Relaxed structures: P63/mmc Mg(0001) on P4/mmm Ba2Nb5O9(001)

12 cells of Mg(0001) on 6 of Ba2Nb5O9(001), with [11-20] along [120]; the film is strained by +4.3% and −2.6% in the plane and −0.5% along its normal. The learned potential PET-MAD placed the film on the substrate, for up to three pairs of terminations. DFT then relaxed up to 6 Å on each side of the interface, with the rest of the substrate held and the rest of the film rigid, and the same atoms of each slab alone.

The interface (Ba12Mg60Nb30O54), relaxed in r2SCAN+rVV10:
156
Lattice="4.1681 8.3361 0 -8.3361 8.3361 0 0 0 35.84" pbc="T T F"
O -2.09 6.245 6.579
O 2.078 6.246 6.579
O -6.258 10.414 6.579
O -2.09 10.414 6.579
O 2.078 10.414 6.579
O -2.09 14.582 6.579
Ba -4.161 4.166 6.711
Ba 0.007 4.166 6.711
Ba -8.329 8.334 6.711
Ba -4.161 8.334 6.711
Ba 0.007 8.334 6.711
Ba -4.161 12.502 6.711
O -0.001 2.082 8.54
O -2.082 4.165 8.54
O -4.169 6.25 8.54
O -0.001 6.25 8.54
O -6.25 8.332 8.54
O -2.082 8.332 8.54
O 2.086 8.332 8.54
O -4.169 10.418 8.54
O -0.001 10.418 8.54
O -6.25 12.501 8.54
O -2.082 12.501 8.54
O -4.169 14.586 8.54
Nb -2.084 6.25 8.557
Nb 2.084 6.25 8.557
Nb -6.252 10.418 8.557
Nb -2.084 10.418 8.557
Nb 2.084 10.418 8.557
Nb -2.084 14.586 8.557
O -2.086 6.249 10.531
O 2.082 6.249 10.531
O -6.254 10.417 10.531
O -2.086 10.417 10.531
O 2.082 10.417 10.531
O -2.086 14.585 10.531
Ba -4.167 4.167 10.68
Ba 0.001 4.167 10.68
Ba -8.335 8.335 10.68
Ba -4.167 8.335 10.68
Ba 0.001 8.335 10.68
Ba -4.167 12.503 10.68
O -2.085 12.5 12.527
O -0.001 2.065 12.564
O -2.077 4.167 12.568
O 2.077 4.167 12.567
O -4.166 6.253 12.567
O -0.001 6.259 12.572
O -6.26 8.335 12.567
O -2.089 8.332 12.584
O 2.095 8.335 12.572
O -4.17 10.416 12.57
O 0.002 10.412 12.571
O -4.172 14.6 12.559
Nb -2.083 2.083 12.693
Nb -6.25 6.25 12.684
Nb -2.084 6.253 12.691
Nb 2.08 6.253 12.691
Nb -6.255 10.415 12.69
Nb -2.084 10.412 12.685
O -4.162 4.164 14.649
Nb -2.082 12.501 14.634
Nb 0.004 2.108 14.664
Nb -2.08 4.163 14.685
O -0.001 4.171 14.679
Nb 2.077 4.169 14.681
Nb -4.168 6.242 14.677
Nb -0.003 6.259 14.686
Nb -6.217 8.33 14.669
O -4.165 8.331 14.694
Nb -2.087 8.341 14.709
O -0.004 8.341 14.695
Nb 2.055 8.335 14.672
Nb -4.178 10.417 14.682
Nb 0.004 10.422 14.686
O -4.175 12.498 14.662
Nb -4.168 14.552 14.652
O -4.164 16.662 14.839
Nb -2.12 2.134 16.733
Nb 2.017 6.223 16.727
Nb -2.097 6.269 16.728
Nb -2.098 10.439 16.684
Nb -6.202 10.463 16.735
O -2.097 12.482 16.713
Nb -2.021 14.48 16.681
O 0.011 1.971 16.789
O -2.015 4.18 16.789
O 2.026 4.173 16.791
O -4.16 6.168 16.805
O -0.02 6.316 16.796
O -6.289 8.307 16.807
O 2.177 8.34 16.816
O -2.146 8.353 16.815
O -4.162 10.493 16.804
O -0.014 10.459 16.804
O -4.16 14.622 16.801
Mg -4.134 16.628 17.049
Mg -1.787 4.119 18.918
Mg 1.8 4.304 18.943
Mg -0.115 6.515 18.942
Mg -2.416 8.423 18.936
Mg -0.17 10.783 18.894
Mg -4.071 10.939 18.937
Mg -3.968 14.191 18.942
Mg -4.268 5.736 18.951
Mg -5.933 8.266 19.003
Mg 0.143 1.956 19.136
Mg 2.056 8.403 19.069
Mg -2.076 12.505 21.238
Mg 0.012 4.184 21.471
Mg -1.819 6.772 21.523
Mg -0.344 9.44 21.513
Mg -3.811 15.608 21.513
Mg -3.284 4.046 21.562
Mg 1.451 6.868 21.592
Mg -4.899 6.988 21.639
Mg -3.409 9.687 21.616
Mg -6.472 9.915 21.581
Mg -5.039 12.621 21.554
Mg -1.456 1.468 21.666
Mg 0.246 2.382 24.111
Mg -4.616 5.161 24.111
Mg -1.49 5.161 24.111
Mg 1.636 5.161 24.111
Mg -6.353 7.939 24.111
Mg -3.227 7.939 24.111
Mg -0.101 7.939 24.111
Mg 3.025 7.939 24.111
Mg -4.964 10.718 24.111
Mg -1.838 10.718 24.111
Mg 1.288 10.718 24.111
Mg -3.574 13.497 24.111
Mg -1.357 1.401 26.693
Mg -3.094 4.18 26.693
Mg 0.032 4.18 26.693
Mg -4.831 6.958 26.693
Mg -1.704 6.958 26.693
Mg 1.421 6.958 26.693
Mg -6.567 9.737 26.693
Mg -3.441 9.737 26.693
Mg -0.315 9.737 26.693
Mg -5.178 12.516 26.693
Mg -2.052 12.516 26.693
Mg -3.789 15.295 26.693
Mg 0.248 2.384 29.295
Mg -4.614 5.163 29.295
Mg -1.488 5.163 29.295
Mg 1.638 5.163 29.295
Mg -6.351 7.942 29.295
Mg -3.225 7.942 29.295
Mg -0.099 7.942 29.295
Mg 3.027 7.942 29.295
Mg -4.962 10.72 29.295
Mg -1.836 10.72 29.295
Mg 1.29 10.72 29.295
Mg -3.572 13.499 29.295

The strained slab of P63/mmc Mg(0001) alone (Mg60), relaxed in r2SCAN+rVV10:
60
Lattice="4.1681 8.3361 0 -8.3361 8.3361 0 0 0 24" pbc="T T F"
Mg 0.269 2.368 6.884
Mg -4.593 5.146 6.884
Mg -1.468 5.146 6.885
Mg 1.659 5.147 6.885
Mg -6.329 7.926 6.885
Mg -3.202 7.924 6.885
Mg -0.077 7.924 6.885
Mg 3.049 7.925 6.885
Mg -4.942 10.705 6.885
Mg -1.815 10.704 6.883
Mg 1.311 10.703 6.883
Mg -3.551 13.483 6.883
Mg -1.358 1.378 9.448
Mg -3.095 4.155 9.448
Mg 0.032 4.156 9.448
Mg -4.831 6.933 9.448
Mg -1.705 6.934 9.448
Mg 1.422 6.935 9.449
Mg -6.569 9.713 9.448
Mg -3.443 9.712 9.447
Mg -0.317 9.713 9.448
Mg -5.179 12.492 9.449
Mg -2.053 12.491 9.448
Mg -3.788 15.27 9.448
Mg 0.267 2.366 11.999
Mg -4.596 5.145 11.999
Mg -1.47 5.145 11.999
Mg 1.656 5.145 11.999
Mg -6.333 7.923 11.999
Mg -3.207 7.923 11.999
Mg -0.081 7.924 11.999
Mg 3.046 7.924 11.999
Mg -4.943 10.702 11.999
Mg -1.817 10.702 11.999
Mg 1.309 10.702 11.999
Mg -3.554 13.481 11.999
Mg -1.337 1.385 14.581
Mg -3.074 4.164 14.581
Mg 0.053 4.164 14.581
Mg -4.81 6.943 14.581
Mg -1.684 6.943 14.581
Mg 1.442 6.943 14.581
Mg -6.547 9.721 14.581
Mg -3.421 9.721 14.581
Mg -0.295 9.721 14.581
Mg -5.157 12.5 14.581
Mg -2.031 12.5 14.581
Mg -3.768 15.279 14.581
Mg 0.269 2.369 17.183
Mg -4.594 5.147 17.183
Mg -1.468 5.147 17.183
Mg 1.658 5.147 17.183
Mg -6.331 7.926 17.183
Mg -3.205 7.926 17.183
Mg -0.079 7.926 17.183
Mg 3.047 7.926 17.183
Mg -4.941 10.705 17.183
Mg -1.815 10.705 17.183
Mg 1.311 10.705 17.183
Mg -3.552 13.483 17.183

The interface (Ba12Mg60Nb30O54), relaxed in r2SCAN+rVV10:
156
Lattice="4.1681 8.3361 0 -8.3361 8.3361 0 0 0 38.4" pbc="T T F"
O 0.001 2.089 7.11
O -2.086 4.17 7.108
O 2.082 4.17 7.108
O -4.167 6.257 7.11
O 0.001 6.257 7.11
O -6.254 8.338 7.108
O -2.086 8.338 7.108
O 2.082 8.338 7.108
O -4.167 10.425 7.11
O 0.001 10.425 7.11
O -2.086 12.506 7.108
O -4.167 14.593 7.11
Nb -2.078 2.091 7.225
Nb -6.245 6.259 7.225
Nb -2.078 6.259 7.225
Nb 2.091 6.259 7.225
Nb -6.245 10.427 7.225
Nb -2.078 10.427 7.225
Nb 0.001 2.083 9.164
Nb -2.081 4.161 9.165
Nb -4.167 6.251 9.164
Nb 0.001 6.251 9.164
Nb -6.249 8.329 9.165
Nb -2.081 8.329 9.165
Nb 2.087 8.329 9.165
Nb -4.167 10.419 9.164
Nb 0.001 10.419 9.164
Nb -6.249 12.497 9.165
Nb -2.081 12.497 9.165
Nb -4.167 14.588 9.164
O -4.166 4.167 9.271
O 0.002 4.167 9.271
O -8.334 8.335 9.271
O -4.166 8.335 9.271
O 0.002 8.335 9.271
O -4.166 12.503 9.271
Nb -2.082 2.085 11.223
Nb -6.25 6.253 11.223
Nb -2.082 6.253 11.223
Nb 2.086 6.253 11.223
Nb -6.25 10.421 11.223
Nb -2.082 10.421 11.223
O 0 2.084 11.335
O -2.084 4.168 11.335
O 2.084 4.168 11.335
O -4.168 6.252 11.335
O 0 6.252 11.335
O -6.252 8.336 11.335
O -2.084 8.336 11.335
O 2.084 8.336 11.335
O -4.168 10.42 11.335
O 0 10.42 11.335
O -2.084 12.504 11.335
O -4.168 14.588 11.335
O -2.083 2.087 13.348
Ba -4.165 4.166 13.251
Ba 0.003 4.166 13.251
O -6.252 6.256 13.345
O -2.084 6.255 13.345
O 2.084 6.256 13.345
Ba -8.334 8.334 13.251
Ba -4.166 8.333 13.25
Ba 0.003 8.335 13.251
O -6.251 10.419 13.347
O -2.084 10.423 13.344
Ba -4.167 12.503 13.251
O 0 2.079 15.329
O -2.08 4.171 15.339
Nb -6.248 6.248 15.349
O -4.169 6.248 15.331
Nb -2.078 6.246 15.348
O 0 6.25 15.334
Nb 2.089 6.249 15.349
O -6.249 8.336 15.342
O -2.081 8.34 15.328
O 2.087 8.336 15.341
O -4.167 10.415 15.339
Nb -2.08 10.415 15.347
O 0.003 10.418 15.331
O -6.249 12.504 15.328
O -2.082 12.503 15.331
O -4.168 14.586 15.33
Nb -2.079 2.078 15.353
Nb -6.251 10.413 15.35
O -2.082 2.094 17.248
O 2.087 6.243 17.242
O -2.095 6.282 17.24
O -6.27 10.438 17.244
O -2.073 10.424 17.241
O -2.09 14.581 17.243
Ba 0.014 4.16 17.366
Ba -4.151 8.323 17.372
Ba -0.003 8.333 17.375
Ba -4.167 12.492 17.359
Ba -0.001 12.495 17.364
Ba -4.161 16.66 17.382
Mg -1.868 2.459 20.863
Mg -7.066 10.792 20.932
Mg -2.202 8.019 21.028
Mg -3.944 10.792 21.027
Mg -0.826 10.796 20.987
Mg -5.694 13.592 20.972
Mg -2.561 13.591 20.97
Mg -3.6 5.249 21.052
Mg -0.478 5.248 21.053
Mg -5.333 8.02 21.068
Mg 0.928 8.014 21.084
Mg -4.287 16.348 21.117
Mg -0.361 1.507 23.564
Mg -2.076 4.245 23.567
Mg 1.06 4.253 23.568
Mg -6.928 7.028 23.596
Mg -3.806 7.041 23.596
Mg -0.693 7.039 23.595
Mg 2.438 7.026 23.596
Mg -5.571 9.832 23.572
Mg -2.428 9.822 23.573
Mg 0.699 9.832 23.569
Mg -4.163 12.604 23.57
Mg -1.047 12.597 23.572
Mg -1.848 2.474 26.132
Mg -3.585 5.252 26.132
Mg -0.459 5.252 26.132
Mg -5.322 8.031 26.132
Mg -2.196 8.031 26.132
Mg 0.931 8.031 26.132
Mg -7.058 10.81 26.132
Mg -3.932 10.81 26.132
Mg -0.806 10.81 26.132
Mg -5.669 13.588 26.132
Mg -2.543 13.588 26.132
Mg -4.279 16.367 26.132
Mg -0.326 1.493 28.715
Mg -2.062 4.272 28.715
Mg 1.064 4.272 28.715
Mg -6.925 7.05 28.715
Mg -3.799 7.05 28.715
Mg -0.673 7.05 28.715
Mg 2.453 7.05 28.715
Mg -5.536 9.829 28.715
Mg -2.41 9.829 28.715
Mg 0.716 9.829 28.715
Mg -4.146 12.608 28.715
Mg -1.02 12.608 28.715
Mg -1.846 2.476 31.316
Mg -3.583 5.255 31.316
Mg -0.457 5.255 31.316
Mg -5.32 8.034 31.316
Mg -2.194 8.034 31.316
Mg 0.932 8.034 31.316
Mg -7.056 10.812 31.316
Mg -3.93 10.812 31.316
Mg -0.804 10.812 31.316
Mg -5.667 13.591 31.316
Mg -2.541 13.591 31.316
Mg -4.278 16.37 31.316
